Relaxed surfaces of AuAl2 (Fm-3m)

Miller indices refer to the conventional cell with roughly a = 6.0 Å. A slab's termination, or an adsorbate's site, needn't be the most stable one. Unless it was free, the lattice is the bulk crystal's, which may come from another functional.

A (110) slab (10 Al and 5 Au atoms), relaxed in r2SCAN:
15
Lattice="4.2499 0 0 0 6.0103 0 0 0 22.7199" pbc="T T F"
Al 2.125 1.483 7.146
Al 2.125 4.527 7.146
Au 0 0 7.182
Al 0 1.53 9.245
Al 0 4.48 9.245
Au 2.125 3.005 9.267
Au 0 0 11.36
Al 2.125 1.462 11.36
Al 2.125 4.548 11.36
Al 0 1.53 13.475
Au 2.125 3.005 13.453
Al 0 4.48 13.475
Au 0 0 15.538
Al 2.125 1.483 15.574
Al 2.125 4.527 15.574

A (110) slab with H added as an adsorbate (20 Al, 10 Au and 1 H atoms), relaxed in r2SCAN with the first 18 atoms held:
31
Lattice="4.2499 6.0103 0 -4.2499 6.0103 0 0 0 22.7199" pbc="T T F"
Au 0 0 5.932
Al -2.125 4.527 5.896
Al 2.125 4.527 5.896
Au 0 6.01 5.932
Al -2.125 7.493 5.896
Al 2.125 7.493 5.896
Al 0 1.53 7.995
Au -2.125 3.005 8.017
Au 2.125 3.005 8.017
Al 0 4.48 7.995
Al 0 7.54 7.995
Al 0 10.491 7.995
Au 0 0 10.11
Al -2.125 4.548 10.11
Al 2.125 4.548 10.11
Au 0 6.01 10.11
Al -2.125 7.472 10.11
Al 2.125 7.472 10.11
Al 0.011 1.536 12.239
Au -2.124 3.005 12.201
Al 0.011 4.475 12.239
Al -0.009 7.546 12.238
Au -2.124 9.016 12.156
Al -0.009 10.485 12.238
Al -2.121 4.512 14.345
Al 2.128 4.491 14.315
Au -4.247 6.01 14.29
Au 0.004 6.011 14.291
Al -2.122 7.529 14.314
Al 2.129 7.511 14.346
H -2.123 9.015 15.328
